Relaxed point defects in SnHg4Cd6Se12 (P-42m)

Each is one defect in a periodic cell, named by the atoms that it adds and removes. Nearby atoms may have rearranged, and its site needn't be the most stable one. Unless it was free, the lattice is the bulk crystal's, which may come from another functional.

One Se vacancy (Cd24Hg16Se47Sn4, charge +2), relaxed in r2SCAN+rVV10:
91
Lattice="12.1762 0 0 0 12.1762 0 0 0 17.7996" pbc="T T T"
Se 7.682 1.623 1.108
Se 4.495 4.498 1.146
Se 10.531 4.467 1.133
Se 1.619 7.683 1.108
Se 7.716 7.719 1.121
Se 4.465 10.534 1.129
Se 10.437 10.441 1.286
Hg 6.159 3.134 2.68
Hg 9.067 6.125 2.743
Hg 3.124 6.16 2.681
Hg 0.054 9.005 2.748
Hg 6.12 9.072 2.742
Hg 9 0.06 2.75
Hg 11.883 3.541 3.122
Hg 3.541 11.887 3.121
Se 10.676 1.507 4.26
Se 7.646 4.558 4.335
Se 4.559 7.643 4.332
Se 10.651 7.595 4.318
Se 7.599 10.646 4.318
Se 1.508 10.676 4.257
Se 4.658 1.638 4.367
Se 1.64 4.65 4.368
Cd 0.019 0.018 5.846
Cd 6.095 6.094 5.834
Cd 9.139 9.134 5.849
Cd 3.002 9.16 5.85
Cd 6.136 0.018 5.894
Cd 3.019 3.012 5.931
Cd 9.161 2.999 5.854
Cd 0.023 6.129 5.893
Se 1.504 1.503 7.415
Se 7.637 1.537 7.41
Se 4.575 4.577 7.367
Se 10.661 4.57 7.357
Se 1.536 7.64 7.406
Se 7.614 7.615 7.362
Se 4.567 10.663 7.356
Se 10.664 10.667 7.35
Cd 6.094 3.071 8.911
Cd 12.165 3.07 8.919
Cd 3.068 6.098 8.911
Cd 9.141 6.098 8.892
Cd 6.095 9.142 8.889
Cd 12.165 9.157 8.912
Cd 3.068 12.165 8.923
Cd 9.155 12.167 8.916
Se 4.583 1.528 10.432
Se 10.665 1.52 10.443
Se 1.528 4.582 10.43
Se 7.619 4.588 10.435
Se 4.587 7.62 10.434
Se 10.662 7.614 10.436
Se 1.518 10.662 10.444
Se 7.61 10.662 10.436
Cd 3.045 3.046 11.929
Cd 9.138 3.052 11.931
Cd 3.052 9.139 11.933
Cd 9.144 9.146 11.941
Cd 6.093 6.095 11.963
Cd 12.175 6.087 11.958
Cd 6.085 12.174 11.961
Cd 12.165 12.166 11.964
Se 1.527 1.52 13.464
Se 7.565 1.588 13.48
Se 4.561 4.557 13.478
Se 10.649 4.559 13.488
Se 1.599 7.552 13.479
Se 7.628 7.622 13.475
Se 4.563 10.644 13.491
Se 10.656 10.649 13.525
Hg 12.166 8.971 14.939
Hg 8.988 12.161 14.947
Hg 3.085 0.05 14.991
Hg 0.056 3.081 14.986
Hg 9.104 6.073 15.014
Hg 6.082 9.099 15.016
Hg 6.032 3.065 15.087
Hg 3.072 6.02 15.096
Se 10.584 1.604 16.632
Se 7.695 4.48 16.625
Se 4.475 7.701 16.625
Se 10.572 7.663 16.616
Se 1.598 10.581 16.628
Se 7.66 10.577 16.617
Se 4.407 1.619 16.68
Se 1.613 4.407 16.685
Sn 11.714 11.716 17.377
Sn 6.057 0.012 17.771
Sn 0.005 6.061 17.771
Sn 6.099 6.104 17.768

One Se vacancy (Cd24Hg16Se47Sn4, charge -2), loosely relaxed in r2SCAN+rVV10:
91
Lattice="12.1762 0 0 0 12.1762 0 0 0 17.7996" pbc="T T T"
Sn 5.993 0.056 0.023
Sn 0.011 6.007 0.016
Sn 6.023 6.097 0.026
Sn 0.159 0.043 0.35
Se 10.387 10.446 1.021
Se 7.663 1.528 1.227
Se 4.42 4.535 1.249
Se 1.577 7.662 1.188
Se 7.667 7.666 1.188
Se 4.374 10.693 1.267
Se 10.903 4.348 1.393
Hg 1.627 2.367 2.159
Hg 9.229 5.934 2.584
Hg 11.95 9.064 2.592
Hg 6.12 3.094 2.677
Hg 6.068 9.17 2.706
Hg 9.408 12.135 2.761
Hg 2.874 6.071 2.904
Hg 3.202 0.148 3.019
Se 10.845 1.716 4.045
Se 1.435 10.689 4.158
Se 1.354 4.488 4.294
Se 7.641 4.586 4.31
Se 10.593 7.585 4.33
Se 4.533 7.652 4.312
Se 7.6 10.701 4.284
Se 4.694 1.708 4.496
Cd 12.083 0.091 5.679
Cd 9.245 2.974 5.682
Cd 2.969 9.226 5.74
Cd 0.033 6.106 5.818
Cd 6.103 6.117 5.78
Cd 9.098 9.157 5.793
Cd 6.151 0.011 5.888
Cd 2.969 3.199 5.86
Se 1.491 1.519 7.326
Se 10.63 4.566 7.349
Se 4.519 10.683 7.349
Se 10.646 10.7 7.322
Se 7.684 1.575 7.37
Se 4.583 4.637 7.391
Se 7.593 7.63 7.381
Se 1.521 7.676 7.363
Cd 3.001 0.036 8.892
Cd 9.14 0.012 8.909
Cd 12.144 3.031 8.868
Cd 6.107 3.07 8.862
Cd 3.026 6.139 8.902
Cd 9.115 6.074 8.879
Cd 6.042 9.149 8.876
Cd 12.134 9.165 8.877
Se 4.578 1.538 10.407
Se 1.498 4.575 10.401
Se 10.637 7.61 10.425
Se 1.472 10.687 10.438
Se 7.568 10.672 10.422
Se 10.644 1.532 10.466
Se 7.602 4.571 10.457
Se 4.559 7.632 10.462
Cd 3.031 3.055 11.927
Cd 9.089 9.129 11.943
Cd 6.075 0.029 11.995
Cd 12.142 0.009 12.041
Cd 9.093 3.032 12.008
Cd 6.084 6.096 11.995
Cd 12.14 6.061 11.978
Cd 2.999 9.158 11.956
Se 7.608 1.484 13.549
Se 1.524 1.554 13.489
Se 10.655 4.523 13.508
Se 4.545 4.555 13.489
Se 1.495 7.594 13.465
Se 7.615 7.596 13.523
Se 4.48 10.72 13.473
Se 10.563 10.654 13.49
Hg 6.002 9.148 14.972
Hg 6.038 2.997 15.062
Hg 9.132 6.019 15.108
Hg 3.006 6.082 15.064
Hg 12.142 9.176 15.053
Hg 12.091 2.91 15.16
Hg 2.873 12.124 15.158
Hg 9.177 12.171 15.229
Se 1.629 4.401 16.627
Se 10.581 7.628 16.632
Se 4.439 7.706 16.623
Se 1.572 10.443 16.62
Se 7.534 10.582 16.622
Se 4.351 1.647 16.674
Se 10.526 1.573 16.734
Se 7.615 4.469 16.666

One Cd vacancy (Cd23Hg16Se48Sn4, charge -2), relaxed in r2SCAN+rVV10:
91
Lattice="12.1762 0 0 0 12.1762 0 0 0 17.7996" pbc="T T T"
Sn 6.079 0.01 0.041
Sn 0.002 6.086 0.035
Sn 0.006 0.01 0.054
Sn 6.078 6.084 0.054
Se 1.579 1.582 1.245
Se 7.655 1.623 1.22
Se 4.506 4.51 1.245
Se 10.607 4.472 1.22
Se 1.616 7.658 1.219
Se 7.695 7.7 1.19
Se 4.465 10.61 1.22
Se 10.566 10.57 1.19
Hg 9.151 0.028 2.787
Hg 9.106 6.066 2.787
Hg 6.058 9.113 2.788
Hg 0.022 9.159 2.789
Hg 3.205 0.127 2.895
Hg 5.961 2.887 2.894
Hg 0.119 3.209 2.894
Hg 2.874 5.968 2.893
Se 10.676 1.543 4.319
Se 7.589 4.544 4.32
Se 4.544 7.586 4.317
Se 10.676 7.589 4.332
Se 1.546 10.677 4.319
Se 7.592 10.672 4.332
Se 4.331 1.759 4.562
Se 1.758 4.33 4.557
Cd 5.985 0.105 5.73
Cd 0.106 5.982 5.733
Cd 9.134 3.043 5.848
Cd 3.046 9.131 5.846
Cd 9.134 9.131 5.834
Cd 0.088 0.087 5.9
Cd 6.003 6.003 5.9
Se 1.684 1.686 7.177
Se 4.405 4.406 7.177
Se 7.596 7.596 7.349
Se 10.67 10.67 7.348
Se 7.577 1.523 7.359
Se 10.689 4.565 7.36
Se 1.524 7.576 7.359
Se 4.567 10.688 7.358
Cd 2.95 0.094 8.776
Cd 0.094 2.948 8.781
Cd 5.995 3.141 8.777
Cd 3.14 5.995 8.78
Cd 9.121 0.014 8.857
Cd 9.146 6.076 8.858
Cd 0.015 9.122 8.857
Cd 6.075 9.144 8.858
Se 4.567 1.523 10.379
Se 10.672 1.528 10.394
Se 1.523 4.566 10.381
Se 7.592 4.561 10.393
Se 4.56 7.593 10.393
Se 10.661 7.607 10.417
Se 1.53 10.675 10.392
Se 7.606 10.66 10.417
Cd -0.001 -0.001 11.932
Cd 6.067 0.023 11.922
Cd 3.045 3.044 11.892
Cd 9.132 3.045 11.903
Cd 0.021 6.068 11.923
Cd 6.09 6.089 11.932
Cd 3.044 9.133 11.902
Cd 9.132 9.132 11.925
Se 1.532 1.527 13.465
Se 7.616 1.53 13.464
Se 4.561 4.556 13.465
Se 10.653 4.554 13.463
Se 1.535 7.612 13.463
Se 7.618 7.613 13.474
Se 4.56 10.649 13.462
Se 10.653 10.646 13.474
Hg 9.135 0.007 15.042
Hg 0.002 3.034 15.047
Hg 6.092 3.048 15.047
Hg 3.054 6.086 15.047
Hg 9.135 6.073 15.042
Hg 0.016 9.129 15.043
Hg 6.081 9.131 15.042
Hg 3.041 12.172 15.046
Se 4.484 1.604 16.622
Se 10.572 1.597 16.632
Se 1.599 4.49 16.623
Se 7.687 4.496 16.634
Se 4.491 7.693 16.632
Se 10.584 7.681 16.619
Se 1.594 10.577 16.634
Se 7.673 10.592 16.624

One Sn vacancy (Cd24Hg16Se48Sn3, charge -4), relaxed in r2SCAN+rVV10:
91
Lattice="12.1762 0 0 0 12.1762 0 0 0 17.7996" pbc="T T T"
Sn 6.085 0.001 0.005
Sn 12.174 6.093 0.005
Se 1.931 1.935 0.998
Se 10.239 10.243 1
Se 4.46 4.462 1.145
Se 7.713 7.714 1.146
Se 7.627 1.582 1.275
Se 10.593 4.55 1.274
Se 1.578 7.628 1.282
Se 4.549 10.597 1.281
Hg 2.748 0.091 2.474
Hg 0.091 2.763 2.474
Hg 12.085 9.431 2.476
Hg 9.425 12.091 2.475
Hg 5.934 2.979 2.789
Hg 2.977 5.934 2.79
Hg 9.198 6.243 2.79
Hg 6.245 9.203 2.792
Se 10.635 1.546 4.23
Se 1.546 10.632 4.231
Se 7.606 4.57 4.257
Se 4.574 7.604 4.256
Se 4.497 1.429 4.369
Se 1.436 4.492 4.374
Se 10.747 7.678 4.371
Se 7.686 10.743 4.374
Cd 0.002 0.002 5.701
Cd 3.062 3.053 5.812
Cd 9.115 3.057 5.774
Cd 6.089 6.088 5.77
Cd 3.061 9.112 5.774
Cd 9.123 9.115 5.813
Cd -0.001 6.083 5.866
Cd 6.088 12.173 5.865
Se 1.496 1.496 7.33
Se 10.682 10.682 7.328
Se 7.642 1.534 7.398
Se 10.639 4.53 7.398
Se 4.585 4.582 7.365
Se 1.535 7.641 7.397
Se 7.594 7.592 7.366
Se 4.532 10.639 7.398
Cd 2.99 -0.001 8.9
Cd 9.188 0 8.899
Cd 0 2.989 8.901
Cd 6.091 3.055 8.899
Cd 3.055 6.088 8.898
Cd 9.121 6.085 8.899
Cd 6.087 9.121 8.899
Cd 0.001 9.187 8.898
Se 4.528 1.544 10.406
Se 1.539 4.532 10.406
Se 7.594 4.582 10.444
Se 4.58 7.595 10.442
Se 10.632 7.649 10.405
Se 7.645 10.637 10.406
Se 10.679 1.496 10.478
Se 1.491 10.685 10.477
Cd 6.09 0.007 11.914
Cd 12.171 6.09 11.914
Cd 3.051 3.056 12.033
Cd 9.121 3.057 11.991
Cd 6.085 6.089 12.029
Cd 3.052 9.126 11.984
Cd 9.119 9.124 12.033
Cd 12.171 0.001 12.105
Se 7.681 1.424 13.429
Se 10.753 4.497 13.429
Se 1.427 7.677 13.423
Se 4.501 10.75 13.422
Se 1.542 1.541 13.588
Se 4.571 4.568 13.552
Se 7.606 7.603 13.551
Se 10.633 10.632 13.589
Hg 6.231 2.964 15.008
Hg 9.212 5.946 15.008
Hg 2.969 6.229 15.002
Hg 5.946 9.206 15.003
Hg 9.404 0.103 15.321
Hg 12.073 2.771 15.321
Hg 0.114 9.397 15.309
Hg 2.78 12.062 15.31
Se 4.535 1.589 16.548
Se 1.586 4.545 16.548
Se 10.587 7.641 16.547
Se 7.631 10.589 16.547
Se 7.721 4.455 16.647
Se 4.445 7.73 16.646
Se 10.207 1.968 16.789
Se 1.967 10.21 16.789
Sn 6.082 6.092 17.78

One Sn vacancy (Cd24Hg16Se48Sn3, charge -3, atomic moments summing to 0.6 μB), relaxed in r2SCAN+rVV10:
91
Lattice="12.1762 0 0 0 12.1762 0 0 0 17.7996" pbc="T T T"
Sn 6.085 0.003 0.013
Sn 12.174 6.094 0.013
Se 1.666 1.672 0.858
Se 10.462 10.468 0.874
Se 4.477 4.481 1.157
Se 7.693 7.696 1.155
Se 7.64 1.575 1.275
Se 10.602 4.54 1.275
Se 1.568 7.642 1.281
Se 4.537 10.608 1.281
Hg 2.778 0.127 2.509
Hg 0.12 2.789 2.509
Hg 12.055 9.413 2.507
Hg 9.403 12.063 2.506
Hg 5.982 2.998 2.784
Hg 2.993 5.984 2.785
Hg 9.182 6.203 2.787
Hg 6.201 9.189 2.787
Se 10.642 1.541 4.245
Se 1.542 10.639 4.244
Se 4.482 1.45 4.329
Se 1.453 4.478 4.332
Se 7.611 4.567 4.285
Se 4.57 7.61 4.284
Se 10.731 7.695 4.332
Se 7.699 10.729 4.335
Cd 0.002 0 5.72
Cd 3.049 3.044 5.826
Cd 9.131 3.043 5.796
Cd 6.089 6.088 5.792
Cd 12.174 6.084 5.815
Cd 3.046 9.129 5.796
Cd 9.13 9.125 5.824
Cd 6.086 12.172 5.815
Se 1.497 1.497 7.344
Se 10.679 10.679 7.341
Se 7.62 1.522 7.381
Se 4.575 4.574 7.366
Se 10.652 4.551 7.384
Se 1.522 7.621 7.38
Se 7.602 7.6 7.368
Se 4.551 10.653 7.384
Cd 3.007 0 8.902
Cd 9.169 0.001 8.897
Cd -0.001 3.007 8.901
Cd 6.085 3.046 8.9
Cd 3.045 6.083 8.898
Cd 9.13 6.091 8.901
Cd 6.093 9.131 8.899
Cd 0 9.168 8.898
Se 4.534 1.539 10.427
Se 1.537 4.534 10.426
Se 7.597 4.578 10.437
Se 4.578 7.597 10.433
Se 10.637 7.644 10.426
Se 7.643 10.639 10.425
Se 10.678 1.496 10.469
Se 1.493 10.681 10.469
Cd 6.093 0.005 11.934
Cd 12.174 6.089 11.934
Cd 3.042 3.043 12.04
Cd 9.123 3.053 11.976
Cd 6.086 6.088 12.013
Cd 3.051 9.124 11.969
Cd 9.131 9.132 12.041
Cd 12.172 -0.001 12.09
Se 10.74 4.492 13.449
Se 1.44 7.68 13.445
Se 4.499 10.735 13.441
Se 7.687 1.436 13.454
Se 4.572 4.569 13.544
Se 7.606 7.602 13.543
Se 1.532 1.53 13.599
Se 10.644 10.641 13.601
Hg 6.195 2.962 15.008
Hg 9.214 5.98 15.007
Hg 2.969 6.194 15.004
Hg 5.982 9.208 15.004
Hg 9.378 0.115 15.299
Hg 12.062 2.805 15.293
Hg 0.126 9.371 15.288
Hg 2.812 12.051 15.282
Se 4.523 1.587 16.565
Se 1.584 4.534 16.566
Se 7.719 4.457 16.633
Se 4.448 7.728 16.633
Se 10.591 7.651 16.561
Se 7.64 10.594 16.562
Se 10.333 1.849 16.871
Se 1.857 10.326 16.865
Sn 6.083 6.091 17.759

One interstitial Se atom (Cd24Hg16Se49Sn4, charge -2), loosely relaxed in r2SCAN+rVV10:
93
Lattice="12.1762 0 0 0 12.1762 0 0 0 17.7996" pbc="T T T"
Sn 12.17 6.048 0.262
Sn 6.127 0.009 0.539
Se 8.212 1.98 1.04
Se 4.258 10.094 0.99
Se 10.361 4.213 1.125
Se 1.784 7.867 1.109
Se 1.446 1.448 1.23
Se 4.678 4.631 1.235
Se 7.718 7.745 1.229
Se 10.503 10.554 1.217
Hg 2.656 11.536 2.36
Hg 9.153 6.003 2.639
Hg 9.097 0.161 2.676
Hg 6.618 3.253 2.672
Hg 3.093 6.193 2.668
Hg 12.173 9.044 2.664
Hg 5.976 9.171 2.733
Se 4.508 1.658 2.78
Hg 12.07 3.014 2.756
Se 1.525 4.592 4.223
Se 7.576 10.731 4.239
Se 10.61 7.581 4.267
Se 10.681 1.474 4.436
Se 4.572 7.609 4.41
Se 1.382 10.527 4.436
Se 7.714 4.679 4.526
Se 3.984 0.987 4.968
Cd 9.109 9.183 5.734
Cd 0.01 6.097 5.777
Cd 9.216 3.036 5.913
Cd 2.921 3.188 5.938
Cd 3.065 9.142 5.895
Cd 0.042 0.018 5.961
Cd 6.07 6.147 5.953
Cd 6.168 12.119 5.97
Se 7.649 1.535 7.432
Se 4.551 4.594 7.446
Se 10.712 4.605 7.417
Se 1.505 7.588 7.386
Se 7.652 7.685 7.4
Se 10.618 10.626 7.386
Se 1.472 1.572 7.528
Se 4.587 10.589 7.501
Cd 6.083 3.035 8.935
Cd 9.137 6.107 8.904
Cd 12.152 9.106 8.906
Cd 3.031 12.155 8.947
Cd 12.113 3.069 9.04
Cd 3.01 6.112 8.965
Cd 6.106 9.083 9.022
Cd 9.138 12.145 8.952
Se 4.565 1.513 10.444
Se 7.61 4.585 10.434
Se 10.611 1.502 10.517
Se 1.524 4.574 10.504
Se 4.551 7.582 10.519
Se 10.655 7.598 10.461
Se 1.486 10.632 10.452
Se 7.601 10.667 10.5
Cd 6.067 0.02 12.024
Cd 3.062 3.032 12.003
Cd 9.092 3.065 12.018
Cd 6.092 6.055 12.038
Cd 12.17 6.1 12.023
Cd 3.02 9.144 12.016
Cd 9.145 9.128 11.997
Cd 0.005 12.167 12.028
Se 1.581 1.481 13.505
Se 7.561 1.564 13.529
Se 4.608 4.489 13.528
Se 10.664 4.55 13.51
Se 1.538 7.589 13.531
Se 7.612 7.62 13.488
Se 10.645 10.645 13.508
Se 4.517 10.692 13.517
Hg 0.126 3.083 15.056
Hg 3.013 5.955 15.08
Hg 9.196 6.153 15.06
Hg 12.114 9.053 15.079
Hg 6.174 9.276 15.058
Hg 8.977 12.08 15.064
Hg 3.135 0.069 15.222
Hg 6.016 2.937 15.248
Se 10.558 1.602 16.436
Se 4.5 7.694 16.444
Se 7.682 4.564 16.576
Se 1.511 10.599 16.584
Se 1.614 4.459 16.731
Se 10.596 7.653 16.7
Se 7.671 10.581 16.711
Se 4.489 1.581 16.846
Sn 6.122 6.225 17.728
Sn 12.014 12.157 17.721

One interstitial Se atom (Cd24Hg16Se49Sn4, charge -1, atomic moments summing to 0.7 μB), relaxed in r2SCAN+rVV10:
93
Lattice="12.1762 0 0 0 12.1762 0 0 0 17.7996" pbc="T T T"
Sn 0.038 6.041 0.013
Sn 5.878 0.286 0.463
Se 8.027 1.817 1.027
Se 4.368 10.335 1.117
Se 10.474 10.524 1.139
Se 10.58 4.392 1.171
Se 4.736 4.667 1.189
Se 1.636 7.707 1.185
Se 7.762 7.825 1.162
Se 1.548 1.352 1.299
Hg 9.185 6.128 2.591
Hg 11.991 8.968 2.642
Hg 2.552 11.388 2.591
Hg 9.116 0.086 2.674
Se 4.514 1.92 2.695
Hg 0.046 3.014 2.75
Hg 6.728 3.335 2.741
Hg 3.095 6.074 2.691
Hg 6.063 9.154 2.77
Se 10.677 1.5 4.345
Se 1.598 4.529 4.307
Se 7.657 10.675 4.287
Se 10.612 7.525 4.372
Se 4.558 7.616 4.352
Se 7.821 4.764 4.519
Se 1.217 10.354 4.524
Se 4.01 0.817 4.716
Cd 0.056 6.038 5.832
Cd 9.127 9.125 5.848
Cd 12.126 0.009 5.933
Cd 2.986 2.973 5.914
Cd 9.238 3.02 5.906
Cd 6.041 6.132 5.907
Cd 3.063 9.088 5.92
Cd 6.185 12.09 5.929
Se 7.623 1.542 7.392
Se 4.557 4.516 7.37
Se 10.706 4.578 7.441
Se 1.517 7.557 7.431
Se 7.602 7.633 7.425
Se 10.609 10.623 7.442
Se 1.452 1.502 7.498
Se 4.565 10.618 7.46
Cd 6.097 3.051 8.94
Cd 3.055 6.041 8.935
Cd 9.138 6.096 8.928
Cd 12.164 9.095 8.938
Cd 12.141 3.043 9.03
Cd 6.086 9.112 8.998
Cd 3.018 12.14 8.969
Cd 9.099 12.167 8.951
Se 4.566 1.518 10.435
Se 10.603 1.502 10.502
Se 1.532 4.561 10.493
Se 7.606 4.587 10.464
Se 4.547 7.579 10.479
Se 10.636 7.607 10.489
Se 1.481 10.628 10.486
Se 7.581 10.674 10.498
Cd 6.068 0.039 12.026
Cd 3.065 3.031 11.997
Cd 9.096 3.051 12.02
Cd 0.003 6.094 12.005
Cd 6.102 6.112 12.03
Cd 3.03 9.12 12.007
Cd 9.125 9.152 12.011
Cd 12.139 12.158 12.028
Se 1.561 1.477 13.48
Se 4.606 4.531 13.5
Se 10.683 4.535 13.503
Se 1.54 7.581 13.53
Se 7.571 7.689 13.542
Se 4.527 10.683 13.5
Se 7.588 1.545 13.551
Se 10.59 10.683 13.562
Hg 0.094 3.021 15.048
Hg 9.165 6.127 14.977
Hg 12.153 9.116 15.029
Hg 3.095 6.028 15.075
Hg 6.149 9.332 15.138
Hg 3.096 0.022 15.156
Hg 6.072 3.012 15.177
Hg 8.998 12.123 15.181
Se 4.46 7.776 16.538
Se 10.595 1.62 16.56
Se 7.715 4.581 16.593
Se 10.608 7.646 16.626
Se 1.566 10.552 16.612
Se 4.344 1.75 16.699
Se 1.669 4.429 16.68
Se 7.476 10.798 16.829
Sn 6.155 6.279 17.696
Sn 12.084 12.126 17.753

One interstitial Hg atom (Cd24Hg17Se48Sn4, charge +2), relaxed in r2SCAN+rVV10:
93
Lattice="12.1762 0 0 0 12.1762 0 0 0 17.7996" pbc="T T T"
Sn 12.152 6.107 0.026
Sn 6.105 12.155 0.024
Se 7.71 1.61 1.137
Se 10.547 4.478 1.138
Se 1.605 7.715 1.137
Se 4.474 10.552 1.139
Se 7.688 7.693 1.155
Se 10.572 10.578 1.156
Se 1.482 1.482 1.477
Se 4.615 4.618 1.503
Hg 9.124 6.114 2.743
Hg 6.106 9.128 2.744
Hg 12.148 9.143 2.745
Hg 9.132 12.155 2.747
Hg 6.264 2.875 2.913
Hg 12.006 3.197 2.893
Hg 2.866 6.267 2.911
Hg 3.198 12.01 2.9
Se 10.607 1.507 4.342
Se 7.657 4.581 4.345
Se 10.651 7.612 4.303
Se 4.578 7.655 4.343
Se 1.507 10.608 4.344
Se 7.611 10.648 4.304
Se 4.563 1.52 4.373
Se 1.518 4.559 4.369
Cd 6.089 6.09 5.843
Cd 9.133 9.131 5.841
Cd 12.173 12.174 5.842
Cd 3.044 3.046 5.903
Cd 9.134 3.044 5.899
Cd 12.151 6.108 5.868
Cd 3.045 9.132 5.899
Cd 6.111 12.15 5.871
Se 1.509 1.515 7.372
Se 7.604 1.515 7.388
Se 4.573 4.578 7.375
Se 10.656 4.577 7.391
Se 1.51 7.606 7.387
Se 7.61 7.614 7.36
Se 4.573 10.659 7.391
Se 10.649 10.653 7.361
Cd 3.039 0.004 8.896
Cd 0 3.046 8.898
Cd 6.083 3.045 8.896
Cd 3.038 6.088 8.898
Cd 9.127 6.106 8.899
Cd 6.102 9.131 8.899
Cd 12.158 9.133 8.897
Cd 9.129 12.161 8.898
Se 4.575 1.511 10.427
Se 10.656 1.515 10.413
Se 1.51 4.575 10.431
Se 7.602 4.573 10.414
Se 4.572 7.603 10.414
Se 10.647 7.616 10.441
Se 7.613 10.649 10.442
Se 1.513 10.659 10.413
Cd 3.049 3.047 11.891
Cd 9.131 3.045 11.898
Cd 6.108 6.109 11.927
Cd 12.171 6.094 11.949
Cd 3.045 9.134 11.897
Cd 6.09 12.175 11.948
Cd 12.154 12.157 11.922
Cd 9.132 9.134 11.959
Se 1.526 1.524 13.432
Se 4.566 4.562 13.438
Se 7.667 1.493 13.458
Se 10.604 4.588 13.458
Se 7.613 7.607 13.499
Se 1.499 7.662 13.457
Se 4.595 10.598 13.459
Se 10.658 10.653 13.498
Hg 11.978 2.86 14.873
Hg 6.278 3.205 14.877
Hg 3.208 6.271 14.879
Hg 2.852 11.962 14.862
Hg 9.135 6.109 15.057
Hg 6.12 9.13 15.058
Hg 12.137 9.112 15.055
Hg 9.122 12.134 15.056
Se 4.625 1.444 16.278
Se 1.45 4.626 16.29
Se 10.541 1.61 16.664
Se 7.708 4.473 16.668
Se 4.47 7.714 16.665
Se 10.548 7.705 16.659
Se 1.605 10.543 16.666
Se 7.705 10.552 16.66
Hg 3.074 3.059 17.749
Sn 6.096 6.102 17.777
Sn 12.163 12.168 17.773

One interstitial Cd atom (Cd25Hg16Se48Sn4, charge +2), relaxed in r2SCAN+rVV10:
93
Lattice="12.1762 0 0 0 12.1762 0 0 0 17.7996" pbc="T T T"
Cd 3.042 3.042 0.028
Sn 12.168 6.094 0.043
Sn 6.107 12.157 0.027
Se 7.723 1.604 1.139
Se 4.486 10.54 1.139
Se 10.559 4.467 1.154
Se 1.617 7.705 1.153
Se 7.699 7.671 1.159
Se 10.592 10.564 1.159
Se 1.478 1.475 1.518
Se 4.613 4.606 1.517
Hg 6.127 9.125 2.738
Hg 9.142 12.142 2.736
Hg 9.121 6.094 2.761
Hg 12.167 9.141 2.763
Hg 6.268 2.862 2.909
Hg 11.994 3.221 2.948
Hg 2.873 6.27 2.941
Hg 3.223 11.996 2.905
Se 10.666 7.595 4.305
Se 7.631 10.636 4.306
Se 4.582 1.503 4.386
Se 10.611 1.488 4.353
Se 1.539 4.553 4.4
Se 7.666 4.556 4.358
Se 4.601 7.655 4.352
Se 1.53 10.598 4.357
Cd 6.101 6.077 5.848
Cd 9.15 9.114 5.845
Cd 0.012 12.163 5.849
Cd 3.066 3.022 5.924
Cd 9.144 3.025 5.917
Cd 12.159 6.105 5.89
Cd 3.062 9.119 5.915
Cd 6.133 12.13 5.882
Se 1.524 1.496 7.388
Se 7.617 1.495 7.406
Se 4.592 4.564 7.387
Se 10.667 4.563 7.404
Se 1.524 7.598 7.404
Se 7.625 7.6 7.366
Se 4.592 10.645 7.406
Se 10.664 10.639 7.365
Cd 0.013 3.031 8.909
Cd 6.099 3.028 8.913
Cd 3.056 6.074 8.908
Cd 9.141 6.096 8.911
Cd 6.122 9.115 8.912
Cd 12.168 9.124 8.912
Cd 9.148 12.14 8.912
Cd 3.059 12.164 8.913
Se 4.589 1.498 10.445
Se 10.667 1.504 10.426
Se 1.518 4.569 10.439
Se 7.615 4.564 10.427
Se 4.583 7.595 10.426
Se 1.524 10.649 10.428
Se 10.655 7.609 10.455
Se 7.63 10.633 10.458
Cd 3.051 3.036 11.896
Cd 9.14 3.034 11.912
Cd 6.12 6.102 11.937
Cd 3.053 9.123 11.912
Cd 12.162 12.145 11.938
Cd 0.002 6.085 11.962
Cd 9.142 9.121 11.987
Cd 6.106 12.158 11.965
Se 1.537 1.513 13.441
Se 4.575 4.55 13.441
Se 7.679 1.48 13.475
Se 10.616 4.576 13.472
Se 1.511 7.647 13.472
Se 7.625 7.588 13.519
Se 4.608 10.584 13.474
Se 10.676 10.637 13.518
Hg 12.009 2.867 14.888
Hg 6.28 3.187 14.882
Hg 3.221 6.254 14.886
Hg 2.899 11.981 14.879
Hg 9.153 6.094 15.078
Hg 6.131 9.112 15.075
Hg 12.17 9.109 15.08
Hg 9.153 12.133 15.073
Se 4.614 1.471 16.326
Se 1.479 4.609 16.328
Se 10.566 1.608 16.678
Se 7.714 4.458 16.675
Se 4.478 7.697 16.678
Se 10.571 7.692 16.671
Se 1.63 10.55 16.676
Se 7.707 10.558 16.664
Sn 6.099 6.08 17.788
Sn 0.007 12.163 17.789
